CdAl4AsP3S (Pm)

This crystal was built from CdAl4P4Se (R3m; itself a constructed crystal) by replacing Se by S, then replacing 25% of the P by As in an ordered pattern.

The geometry is from r2SCAN (VASP, 450 eV cutoff) under symmetry constraints. Single-point runs followed with the hybrid HSE06 (VASP).

Computing times, on virtual CPUs of a shared Intel Xeon server
Method | k-points | One run
r2SCAN (VASP) | 6×3×2 | 5.1 min on 2 CPUs
MS0 (VASP) | 6×3×2 | 7.3 min on 1 CPU
r2SCAN0 (VASP) | 3×2×1 | 3.6 min on 4 CPUs
HSE06 (VASP) | 3×2×1 | 3.1 min on 4 CPUs
One run is the wall time to compute the 20-atom cell from scratch, at fixed geometry with those k-points, plus any analysis of its bands, orbitals and charges, which differs between methods.

The formation energy's elemental references include orthorhombic P and the S8 molecule. Optical values are for the mean permittivity over polarisations, from direct transitions, broadened by 0.1 eV or more, and lack excitons, local fields and phonons. They have a k-mesh of their own (8×4×4), which can leave them a few per cent off. For HSE06 they come from the transitions of r2SCAN, all moved by the difference between the direct gaps, which can jump by a few tenths of an eV where that gap changes its k-point or its bands. The onset of absorption is not the band gap. In tests on known crystals, it was typically 23% too low in PBEsol and 8% too low in r2SCAN, but 9% too high with the hybrid HSE06.

Band gap (eV): r2SCAN gives 1.82, HSE06 gives 2.24
Formation energy (eV/atom): r2SCAN gives −0.735
Volume per atom (Å³): r2SCAN gives 21.73
Onset of strong absorption (10 per μm), in eV: r2SCAN gives 3.52, HSE06 gives 3.91

In r2SCAN the gap is indirect; the valence edge is mainly As p and P p; the conduction edge is mainly Al p and P s. r2SCAN0 typically makes a semiconductor's gap 0.7 eV too wide. The hybrid r2SCAN0 in the program VASP disagrees on the band gap, giving 3.15 eV.

At 0 K, the machine-learned potential PET-OMAD-S finds no imaginary vibration in a supercell of 80 atoms.

The crystal is monoclinic (Pm). Its primitive cell in POSCAR format:
CdAl4AsP3S
1.0
-1.9659 3.405 0
-5.8941 -3.403 0.0012
1.9623 1.1329 16.2431
Al As P S Cd
8 2 6 2 2
Direct
0 0.8065 0.4202
0.5 0.3053 0.4155
0.5 0.1078 0.8028
0 0.5949 0.8045
0.5 0.9123 0.22
0 0.4013 0.2202
0 0.2042 0.6094
0.5 0.7029 0.6119
0 0.9507 0.8522
0 0.7559 0.2695
0.5 0.4509 0.8521
0.5 0.2566 0.268
0.5 0.0534 0.6561
0 0.5513 0.6581
0 0.1561 0.463
0.5 0.6533 0.4653
0.5 0.8589 0.0807
0 0.3614 0.0807
0 0.004 0.0099
0.5 0.5011 0.0065